Relaxed structures: Fm-3m NaCl(100) on F-43m CdTe(110)

6 cells of NaCl(100) on 3 of CdTe(110), with [011] along [1-1-2]; the film is strained by +1.8% and −4.0% in the plane and +0.6% along its normal. The learned potential PET-MAD placed the film on the substrate, for up to three pairs of terminations. DFT then relaxed up to 6 Å on each side of the interface, with the rest of the substrate held and the rest of the film rigid, and the same atoms of each slab alone.

The interface (30 Cd, 42 Cl, 42 Na and 30 Te atoms), relaxed in r2SCAN+rVV10:
144
Lattice="4.6152 6.5269 0 -9.2304 6.5269 0 0 0 56" pbc="T T F"
Te -4.618 5.041 7.425
Te -0.002 5.041 7.425
Te -4.618 11.568 7.425
Cd -2.311 3.733 8.231
Cd 2.304 3.733 8.231
Cd -2.311 10.26 8.231
Cd -4.616 6.459 9.845
Cd -0.001 6.459 9.845
Cd -4.616 12.986 9.845
Te -6.926 8.105 9.973
Te -2.31 8.105 9.973
Te 2.305 8.106 9.973
Cd -2.308 3.264 12.235
Cd 2.308 3.264 12.235
Te -4.615 4.895 12.235
Te 0 4.895 12.235
Cd -2.308 9.79 12.235
Te -4.615 11.422 12.235
Cd 0 0 14.543
Te -2.308 1.632 14.543
Cd -4.615 6.527 14.543
Cd 0 6.527 14.543
Te -6.923 8.159 14.543
Te -2.308 8.159 14.543
Cd -2.308 3.264 16.851
Cd 2.308 3.264 16.851
Te -4.615 4.895 16.851
Te 0 4.895 16.851
Cd -2.308 9.79 16.851
Te -4.615 11.422 16.851
Cd 0 0 19.158
Te -2.308 1.632 19.158
Cd -4.615 6.527 19.158
Cd 0 6.527 19.158
Te -6.923 8.159 19.158
Te -2.308 8.159 19.158
Cd -2.308 3.264 21.466
Cd 2.308 3.263 21.466
Te -4.615 4.895 21.466
Te 0 4.895 21.466
Cd -2.308 9.79 21.466
Te -4.615 11.422 21.466
Cd 0 0 23.773
Te -2.308 1.632 23.773
Cd -4.615 6.527 23.773
Cd 0 6.527 23.773
Te -6.923 8.159 23.773
Te -2.308 8.159 23.773
Te -0.016 4.835 26.036
Te -4.606 4.859 26.044
Te -4.606 11.381 26.036
Cd -2.298 9.74 26.147
Cd -6.919 9.754 26.148
Cd -2.322 3.186 26.159
Cd 0.018 0.453 27.828
Cd -0.002 6.949 27.825
Cd -4.61 6.982 27.825
Te -2.29 8.307 28.539
Te -2.303 1.745 28.554
Te -6.91 8.307 28.552
Cl -6.441 5.334 31.632
Cl -0.28 0.931 31.735
Cl 2.004 4.275 31.737
Cl -1.044 6.382 31.661
Na -1.466 9.13 31.747
Cl -3.395 3.176 31.836
Na -0.686 3.652 31.796
Na 1.636 6.982 31.847
Na -6.84 8.072 31.808
Cl -4.166 8.568 31.818
Na -3.749 5.87 31.895
Na -4.523 11.265 31.861
Na 2.014 4.239 34.537
Na -6.442 5.321 34.509
Na -1.057 6.415 34.522
Cl -1.457 9.128 34.547
Na -0.294 0.973 34.55
Na -3.378 3.15 34.579
Cl -0.677 3.692 34.563
Cl -3.752 5.874 34.601
Cl 1.627 6.956 34.583
Cl -6.838 8.038 34.57
Na -4.143 8.594 34.578
Cl -4.518 11.313 34.583
Cl -0.293 0.972 37.355
Cl -3.37 3.148 37.355
Na -0.678 3.692 37.355
Cl 2.014 4.236 37.355
Cl -6.447 5.324 37.355
Na -3.755 5.868 37.355
Cl -1.062 6.411 37.355
Na 1.63 6.955 37.355
Na -6.831 8.043 37.355
Cl -4.139 8.587 37.355
Na -1.447 9.131 37.355
Na -4.524 11.307 37.355
Na -0.293 0.972 40.147
Na -3.37 3.148 40.147
Cl -0.678 3.692 40.147
Na 2.014 4.236 40.147
Na -6.447 5.324 40.147
Cl -3.755 5.868 40.147
Na -1.062 6.411 40.147
Cl 1.63 6.955 40.147
Cl -6.831 8.043 40.147
Na -4.139 8.587 40.147
Cl -1.447 9.131 40.147
Cl -4.524 11.307 40.147
Cl -0.293 0.972 42.939
Cl -3.37 3.148 42.939
Na -0.678 3.692 42.939
Cl 2.014 4.236 42.939
Cl -6.447 5.324 42.939
Na -3.755 5.868 42.939
Cl -1.062 6.411 42.939
Na 1.63 6.955 42.939
Na -6.831 8.043 42.939
Cl -4.139 8.587 42.939
Na -1.447 9.131 42.939
Na -4.524 11.307 42.939
Na -0.283 0.98 45.748
Na -3.36 3.155 45.748
Cl -0.675 3.694 45.718
Na 2.025 4.243 45.748
Na -6.437 5.331 45.748
Cl -3.751 5.87 45.718
Na -1.052 6.419 45.748
Cl 1.633 6.958 45.718
Cl -6.828 8.046 45.718
Na -4.129 8.594 45.748
Cl -1.444 9.133 45.718
Cl -4.521 11.309 45.718
Na -0.676 3.695 48.466
Na -3.753 5.871 48.466
Na 1.632 6.959 48.466
Na -6.829 8.046 48.466
Na -1.445 9.134 48.466
Na -4.522 11.31 48.466
Cl -0.291 0.974 48.575
Cl -3.368 3.15 48.575
Cl 2.016 4.237 48.575
Cl -6.445 5.325 48.575
Cl -1.061 6.413 48.575
Cl -4.137 8.589 48.575

The strained slab of Fm-3m NaCl(100) alone (42 Cl and 42 Na atoms), relaxed in r2SCAN+rVV10:
84
Lattice="4.6152 6.5269 0 -9.2304 6.5269 0 0 0 30.24" pbc="T T F"
Cl -0.296 0.976 6.697
Cl -3.37 3.152 6.7
Cl 2.011 4.241 6.695
Cl -6.449 5.326 6.698
Cl -1.065 6.418 6.696
Cl -4.143 8.591 6.704
Na -0.68 3.704 6.808
Na -3.76 5.87 6.809
Na 1.625 6.957 6.807
Na -6.839 8.048 6.807
Na -1.449 9.136 6.806
Na -4.524 11.313 6.804
Na -0.294 0.975 9.512
Na -3.369 3.151 9.508
Cl -0.678 3.695 9.547
Na 2.018 4.239 9.51
Na -6.449 5.324 9.511
Cl -3.756 5.871 9.547
Na -1.066 6.414 9.512
Cl 1.629 6.957 9.548
Cl -6.834 8.046 9.548
Na -4.138 8.591 9.502
Cl -1.447 9.133 9.548
Cl -4.525 11.309 9.546
Cl -0.293 0.972 12.324
Cl -3.37 3.148 12.324
Na -0.678 3.692 12.324
Cl 2.014 4.236 12.324
Cl -6.447 5.324 12.324
Na -3.755 5.868 12.324
Cl -1.062 6.411 12.324
Na 1.63 6.955 12.324
Na -6.831 8.043 12.324
Cl -4.139 8.587 12.324
Na -1.447 9.131 12.324
Na -4.524 11.307 12.324
Na -0.293 0.972 15.117
Na -3.37 3.148 15.117
Cl -0.678 3.692 15.117
Na 2.014 4.236 15.117
Na -6.447 5.324 15.117
Cl -3.755 5.868 15.117
Na -1.062 6.411 15.117
Cl 1.63 6.955 15.117
Cl -6.831 8.043 15.117
Na -4.139 8.587 15.117
Cl -1.447 9.131 15.117
Cl -4.524 11.307 15.117
Cl -0.293 0.972 17.909
Cl -3.37 3.148 17.909
Na -0.678 3.692 17.909
Cl 2.014 4.236 17.909
Cl -6.447 5.324 17.909
Na -3.755 5.868 17.909
Cl -1.062 6.411 17.909
Na 1.63 6.955 17.909
Na -6.831 8.043 17.909
Cl -4.139 8.587 17.909
Na -1.447 9.131 17.909
Na -4.524 11.307 17.909
Na -0.283 0.98 20.718
Na -3.36 3.155 20.718
Cl -0.675 3.694 20.687
Na 2.025 4.243 20.718
Na -6.437 5.331 20.718
Cl -3.751 5.87 20.687
Na -1.052 6.419 20.718
Cl 1.633 6.958 20.687
Cl -6.828 8.046 20.687
Na -4.129 8.594 20.718
Cl -1.444 9.133 20.687
Cl -4.521 11.309 20.687
Na -0.676 3.695 23.435
Na -3.753 5.871 23.435
Na 1.632 6.959 23.435
Na -6.829 8.046 23.435
Na -1.445 9.134 23.435
Na -4.522 11.31 23.435
Cl -0.291 0.974 23.545
Cl -3.368 3.15 23.545
Cl 2.016 4.237 23.545
Cl -6.445 5.325 23.545
Cl -1.061 6.413 23.545
Cl -4.137 8.589 23.545
